Relaxed structures: P63/mmc Ti2GaC(0001) on Fm-3m Cu(111)

9 cells of Ti2GaC(0001) on 13 of Cu(111), with [2-1-10] along [3-41]; the film is strained by −1.0% and −1.0% in the plane and +0.7% along its normal. The learned potential PET-MAD placed the film on the substrate, for up to three pairs of terminations. DFT then relaxed up to 6 Å on each side of the interface, with the rest of the substrate held and the rest of the film rigid, and the same atoms of each slab alone.

The interface (18 C, 78 Cu, 18 Ga and 36 Ti atoms), relaxed in r2SCAN+rVV10:
150
Lattice="-2.5239 8.7432 0 -6.3098 -6.5574 0 0 0 38.4" pbc="T T F"
Cu -6.309 -3.648 7.427
Cu -3.785 -3.648 7.427
Cu -7.571 -1.462 7.427
Cu -5.047 -1.462 7.427
Cu -2.523 -1.462 7.427
Cu -6.309 0.724 7.427
Cu -3.785 0.724 7.427
Cu -1.261 0.724 7.427
Cu -7.571 2.909 7.427
Cu -5.047 2.909 7.427
Cu -2.523 2.909 7.427
Cu -3.785 5.095 7.427
Cu -2.523 7.281 7.427
Cu -6.31 -5.106 9.454
Cu -5.048 -2.92 9.454
Cu -6.31 -0.734 9.454
Cu -3.786 -0.734 9.454
Cu -1.262 -0.734 9.454
Cu -7.572 1.452 9.454
Cu -5.048 1.452 9.454
Cu -2.524 1.452 9.454
Cu -6.31 3.638 9.454
Cu -3.786 3.638 9.454
Cu -1.262 3.638 9.454
Cu -5.048 5.823 9.454
Cu -2.524 5.823 9.454
Cu -5.043 -4.369 11.487
Cu -6.305 -2.184 11.487
Cu -3.781 -2.184 11.487
Cu -7.567 0.002 11.487
Cu -5.043 0.002 11.487
Cu -2.519 0.002 11.487
Cu -8.829 2.188 11.487
Cu -6.305 2.188 11.487
Cu -3.781 2.188 11.487
Cu -1.257 2.188 11.487
Cu -5.043 4.374 11.487
Cu -2.519 4.374 11.487
Cu -3.781 6.559 11.487
Cu -2.511 -1.46 13.537
Cu -7.565 -1.439 13.54
Cu -6.318 0.728 13.525
Cu -3.777 0.726 13.514
Cu -1.252 0.731 13.529
Cu -7.583 2.919 13.536
Cu -5.056 2.919 13.512
Cu -2.515 2.934 13.514
Cu -3.781 5.118 13.523
Cu -2.524 7.295 13.535
Cu -6.305 -3.631 13.555
Cu -3.785 -3.638 13.551
Cu -5.04 -1.455 13.552
Cu -5.043 1.437 15.503
Cu -2.499 1.49 15.514
Cu -3.808 3.68 15.507
Cu -6.337 -5.074 15.61
Cu -5.041 -2.906 15.626
Cu -6.28 -0.704 15.607
Cu -3.723 -0.739 15.57
Cu -1.241 -0.717 15.594
Cu -7.586 1.456 15.583
Cu -6.356 3.619 15.566
Cu -1.267 3.718 15.582
Cu -5.041 5.818 15.606
Cu -2.526 5.866 15.593
Cu -3.801 2.222 17.45
Cu -4.821 -0.023 17.622
Cu -2.36 0.179 17.627
Cu -6.261 1.983 17.604
Cu -1.338 2.412 17.645
Cu -5.211 4.236 17.626
Cu -2.739 4.462 17.629
Cu -5.131 -4.398 17.708
Cu -3.728 -2.22 17.706
Cu -6.278 -2.103 17.712
Cu -7.575 -0.06 17.692
Cu -8.762 2.195 17.699
Cu -3.83 6.631 17.702
Ti -5.007 -2.948 19.903
Ti -2.913 -0.797 19.9
Ti -5.872 -0.048 19.897
Ti -0.779 1.411 19.897
Ti -3.737 2.147 19.892
Ti -6.709 2.909 19.895
Ti -1.61 4.338 19.897
Ti -4.58 5.089 19.902
Ti -2.484 7.249 19.915
C -2.482 0.93 21.033
C -5.43 1.671 21.026
C -3.316 3.853 21.033
C -6.684 -3.439 21.061
C -4.593 -1.247 21.058
C -7.531 -0.521 21.064
C -8.369 2.396 21.061
C -6.263 4.588 21.058
C -4.165 6.768 21.066
Ti -5.421 -4.646 22.209
Ti -3.326 -2.46 22.212
Ti -6.268 -1.736 22.21
Ti -1.222 -0.275 22.203
Ti -4.167 0.455 22.191
Ti -7.104 1.182 22.199
Ti -2.061 2.634 22.192
Ti -5.001 3.365 22.189
Ti -2.902 5.548 22.202
Ga -5.007 -2.96 24.394
Ga -2.904 -0.774 24.394
Ga -5.848 -0.045 24.394
Ga -0.8 1.412 24.394
Ga -3.745 2.14 24.394
Ga -6.69 2.869 24.394
Ga -1.642 4.326 24.394
Ga -4.586 5.055 24.394
Ga -2.483 7.241 24.394
Ti -5.428 -4.659 26.559
Ti -3.325 -2.473 26.559
Ti -6.27 -1.745 26.559
Ti -1.222 -0.287 26.559
Ti -4.166 0.441 26.559
Ti -7.111 1.17 26.559
Ti -2.063 2.627 26.559
Ti -5.008 3.356 26.559
Ti -2.904 5.542 26.559
C -6.689 -3.445 27.708
C -4.586 -1.26 27.708
C -7.53 -0.531 27.708
C -2.482 0.926 27.708
C -5.427 1.655 27.708
C -8.372 2.383 27.708
C -3.324 3.841 27.708
C -6.268 4.569 27.708
C -4.165 6.755 27.708
Ti -5.005 -2.959 28.872
Ti -2.902 -0.773 28.872
Ti -5.847 -0.044 28.872
Ti -0.799 1.413 28.872
Ti -3.743 2.142 28.872
Ti -6.688 2.87 28.872
Ti -1.64 4.327 28.872
Ti -4.585 5.056 28.872
Ti -2.481 7.242 28.872
Ga -5.419 -4.658 31.011
Ga -3.316 -2.472 31.011
Ga -6.261 -1.743 31.011
Ga -1.213 -0.286 31.011
Ga -4.157 0.442 31.011
Ga -7.102 1.171 31.011
Ga -2.054 2.628 31.011
Ga -4.999 3.357 31.011
Ga -2.895 5.543 31.011

The strained slab of P63/mmc Ti2GaC(0001) alone (18 C, 18 Ga and 36 Ti atoms), relaxed in r2SCAN+rVV10:
72
Lattice="-2.5239 8.7432 0 -6.3098 -6.5574 0 0 0 25.6" pbc="T T F"
Ti -4.998 -2.951 7.247
Ti -2.896 -0.765 7.247
Ti -5.84 -0.036 7.247
Ti -0.792 1.421 7.247
Ti -3.736 2.149 7.247
Ti -6.681 2.878 7.247
Ti -1.634 4.335 7.247
Ti -4.578 5.064 7.247
Ti -2.474 7.249 7.247
C -6.682 -3.44 8.378
C -4.579 -1.254 8.378
C -7.523 -0.525 8.377
C -2.476 0.932 8.378
C -5.42 1.661 8.377
C -8.365 2.389 8.377
C -3.317 3.846 8.378
C -6.261 4.575 8.378
C -4.158 6.761 8.378
Ti -5.42 -4.654 9.546
Ti -3.317 -2.469 9.546
Ti -6.261 -1.74 9.546
Ti -1.214 -0.283 9.546
Ti -4.158 0.446 9.546
Ti -7.103 1.174 9.546
Ti -2.055 2.631 9.546
Ti -5 3.36 9.546
Ti -2.896 5.546 9.546
Ga -5 -2.957 11.734
Ga -2.897 -0.771 11.734
Ga -5.841 -0.043 11.734
Ga -0.794 1.415 11.734
Ga -3.738 2.143 11.734
Ga -6.683 2.872 11.734
Ga -1.635 4.329 11.734
Ga -4.579 5.058 11.734
Ga -2.476 7.243 11.734
Ti -5.421 -4.656 13.899
Ti -3.318 -2.47 13.899
Ti -6.263 -1.742 13.899
Ti -1.215 -0.284 13.899
Ti -4.159 0.444 13.899
Ti -7.104 1.173 13.899
Ti -2.056 2.63 13.899
Ti -5.001 3.359 13.899
Ti -2.897 5.544 13.899
C -6.682 -3.442 15.047
C -4.579 -1.257 15.047
C -7.523 -0.528 15.047
C -2.475 0.929 15.047
C -5.42 1.658 15.047
C -8.365 2.386 15.047
C -3.317 3.843 15.047
C -6.261 4.572 15.047
C -4.158 6.758 15.047
Ti -4.998 -2.956 16.211
Ti -2.895 -0.77 16.211
Ti -5.84 -0.041 16.211
Ti -0.792 1.416 16.211
Ti -3.736 2.144 16.211
Ti -6.681 2.873 16.211
Ti -1.633 4.33 16.211
Ti -4.578 5.059 16.211
Ti -2.474 7.245 16.211
Ga -5.412 -4.655 18.35
Ga -3.309 -2.469 18.35
Ga -6.254 -1.741 18.35
Ga -1.206 -0.283 18.35
Ga -4.151 0.445 18.35
Ga -7.095 1.174 18.35
Ga -2.047 2.631 18.35
Ga -4.992 3.36 18.35
Ga -2.889 5.545 18.35

The interface (18 C, 78 Cu, 18 Ga and 36 Ti atoms), relaxed in r2SCAN+rVV10:
150
Lattice="-2.5239 8.7432 0 -6.3098 -6.5574 0 0 0 38.4" pbc="T T F"
Cu -6.309 -3.648 7.508
Cu -3.785 -3.648 7.508
Cu -7.571 -1.462 7.508
Cu -5.047 -1.462 7.508
Cu -2.523 -1.462 7.508
Cu -6.309 0.724 7.508
Cu -3.785 0.724 7.508
Cu -1.261 0.724 7.508
Cu -7.571 2.909 7.508
Cu -5.047 2.909 7.508
Cu -2.523 2.909 7.508
Cu -3.785 5.095 7.508
Cu -2.523 7.281 7.508
Cu -6.31 -5.106 9.536
Cu -5.048 -2.92 9.536
Cu -6.31 -0.734 9.536
Cu -3.786 -0.734 9.536
Cu -1.262 -0.734 9.536
Cu -7.572 1.452 9.536
Cu -5.048 1.452 9.536
Cu -2.524 1.452 9.536
Cu -6.31 3.638 9.536
Cu -3.786 3.638 9.536
Cu -1.262 3.638 9.536
Cu -5.048 5.823 9.536
Cu -2.524 5.823 9.536
Cu -5.043 -4.369 11.568
Cu -6.305 -2.184 11.568
Cu -3.781 -2.184 11.568
Cu -7.567 0.002 11.568
Cu -5.043 0.002 11.568
Cu -2.519 0.002 11.568
Cu -8.829 2.188 11.568
Cu -6.305 2.188 11.568
Cu -3.781 2.188 11.568
Cu -1.257 2.188 11.568
Cu -5.043 4.374 11.568
Cu -2.519 4.374 11.568
Cu -3.781 6.559 11.568
Cu -6.32 -3.633 13.64
Cu -3.792 -3.624 13.617
Cu -5.045 -1.452 13.636
Cu -7.568 -1.437 13.636
Cu -2.52 -1.44 13.625
Cu -6.316 0.738 13.613
Cu -3.779 0.73 13.603
Cu -1.264 0.73 13.625
Cu -7.589 2.922 13.607
Cu -5.049 2.931 13.584
Cu -2.522 2.927 13.614
Cu -3.782 5.132 13.603
Cu -2.533 7.303 13.625
Cu -5.019 1.48 15.598
Cu -6.332 3.637 15.603
Cu -3.802 3.702 15.597
Cu -6.327 -5.103 15.689
Cu -5.068 -2.912 15.698
Cu -6.288 -0.702 15.694
Cu -3.763 -0.7 15.683
Cu -1.268 -0.706 15.733
Cu -7.583 1.46 15.659
Cu -2.505 1.489 15.651
Cu -1.278 3.694 15.697
Cu -5.07 5.869 15.656
Cu -2.545 5.88 15.686
Cu -6.248 2.147 17.614
Cu -3.76 2.3 17.603
Cu -5.136 4.376 17.612
Cu -5.032 -4.43 17.72
Cu -3.846 -2.149 17.736
Cu -7.556 -0.028 17.737
Cu -4.984 0.083 17.712
Cu -1.226 2.263 17.741
Cu -2.612 4.43 17.716
Cu -6.312 -2.157 17.804
Cu -2.493 0.124 17.822
Cu -8.774 2.14 17.827
Cu -3.886 6.573 17.823
Ga -4.957 -3.197 19.809
Ga -2.88 -1.262 19.841
Ga -6.082 -0.473 19.804
Ga -0.988 0.966 19.844
Ga -3.925 1.373 19.787
Ga -7.015 2.723 19.794
Ga -1.561 3.78 19.806
Ga -4.239 4.745 19.789
Ga -2.495 6.96 19.84
Ti -6.728 -3.871 21.984
Ti -4.645 -1.655 21.988
Ti -7.607 -0.951 21.986
Ti -2.542 0.5 22.006
Ti -5.508 1.243 21.971
Ti -8.444 1.978 22.009
Ti -3.368 3.408 21.966
Ti -6.316 4.173 21.969
Ti -4.215 6.348 22.006
C -5.472 -5.07 23.143
C -3.382 -2.882 23.139
C -6.328 -2.161 23.138
C -4.235 0.034 23.143
C -7.177 0.751 23.139
C -2.113 2.207 23.137
C -5.064 2.94 23.112
C -2.965 5.111 23.142
C -1.281 -0.703 23.166
Ti -5.062 -3.372 24.284
Ti -2.968 -1.188 24.295
Ti -5.912 -0.459 24.283
Ti -0.854 1.001 24.295
Ti -3.807 1.73 24.279
Ti -6.742 2.454 24.28
Ti -1.699 3.906 24.282
Ti -4.648 4.632 24.278
Ti -2.542 6.819 24.294
Ga -6.749 -3.865 26.479
Ga -4.646 -1.679 26.479
Ga -7.59 -0.95 26.479
Ga -2.543 0.507 26.479
Ga -5.487 1.235 26.479
Ga -8.432 1.964 26.479
Ga -3.384 3.421 26.479
Ga -6.329 4.15 26.479
Ga -4.225 6.336 26.479
Ti -5.065 -3.378 28.646
Ti -2.962 -1.192 28.646
Ti -5.907 -0.463 28.646
Ti -0.859 0.994 28.646
Ti -3.803 1.722 28.646
Ti -6.748 2.451 28.646
Ti -1.7 3.908 28.646
Ti -4.645 4.637 28.646
Ti -2.541 6.823 28.646
C -5.485 -5.079 29.795
C -3.382 -2.893 29.795
C -6.326 -2.164 29.795
C -1.278 -0.707 29.795
C -4.223 0.021 29.795
C -7.167 0.75 29.795
C -2.119 2.207 29.795
C -5.064 2.936 29.795
C -2.961 5.122 29.795
Ti -6.748 -3.865 30.956
Ti -4.645 -1.679 30.956
Ti -7.589 -0.951 30.956
Ti -2.542 0.506 30.956
Ti -5.486 1.235 30.956
Ti -8.431 1.963 30.956
Ti -3.383 3.421 30.956
Ti -6.328 4.149 30.956
Ti -4.224 6.335 30.956

The strained slab of P63/mmc Ti2GaC(0001) alone (18 C, 18 Ga and 36 Ti atoms), relaxed in r2SCAN+rVV10:
72
Lattice="-2.5239 8.7432 0 -6.3098 -6.5574 0 0 0 25.6" pbc="T T F"
Ga -5.061 -3.363 7.22
Ga -2.958 -1.177 7.22
Ga -5.902 -0.448 7.22
Ga -0.854 1.009 7.22
Ga -3.799 1.738 7.22
Ga -6.743 2.466 7.22
Ga -1.696 3.923 7.22
Ga -4.64 4.652 7.22
Ga -2.537 6.838 7.22
Ti -6.747 -3.857 9.367
Ti -4.644 -1.671 9.367
Ti -7.588 -0.942 9.367
Ti -2.54 0.515 9.367
Ti -5.485 1.244 9.367
Ti -8.43 1.972 9.367
Ti -3.382 3.429 9.367
Ti -6.326 4.158 9.367
Ti -4.223 6.344 9.367
C -5.485 -5.072 10.535
C -3.382 -2.887 10.535
C -6.327 -2.158 10.535
C -1.279 -0.701 10.535
C -4.224 0.028 10.535
C -7.168 0.756 10.535
C -2.12 2.214 10.535
C -5.065 2.942 10.535
C -2.962 5.128 10.535
Ti -5.065 -3.373 11.67
Ti -2.962 -1.187 11.67
Ti -5.906 -0.459 11.67
Ti -0.859 0.999 11.67
Ti -3.803 1.727 11.67
Ti -6.748 2.456 11.67
Ti -1.7 3.913 11.67
Ti -4.644 4.641 11.67
Ti -2.541 6.827 11.67
Ga -6.749 -3.858 13.87
Ga -4.646 -1.672 13.87
Ga -7.59 -0.944 13.87
Ga -2.542 0.513 13.87
Ga -5.487 1.242 13.87
Ga -8.431 1.97 13.87
Ga -3.384 3.428 13.87
Ga -6.328 4.156 13.87
Ga -4.225 6.342 13.87
Ti -5.065 -3.371 16.038
Ti -2.962 -1.186 16.038
Ti -5.906 -0.457 16.038
Ti -0.858 1 16.038
Ti -3.803 1.729 16.038
Ti -6.748 2.457 16.038
Ti -1.7 3.915 16.038
Ti -4.644 4.643 16.038
Ti -2.541 6.829 16.038
C -5.484 -5.073 17.186
C -3.381 -2.887 17.186
C -6.326 -2.158 17.186
C -1.278 -0.701 17.186
C -4.222 0.028 17.186
C -7.167 0.756 17.186
C -2.119 2.213 17.186
C -5.064 2.942 17.186
C -2.96 5.128 17.186
Ti -6.748 -3.859 18.348
Ti -4.644 -1.673 18.348
Ti -7.589 -0.945 18.348
Ti -2.541 0.513 18.348
Ti -5.486 1.241 18.348
Ti -8.43 1.97 18.348
Ti -3.383 3.427 18.348
Ti -6.327 4.156 18.348
Ti -4.224 6.341 18.348
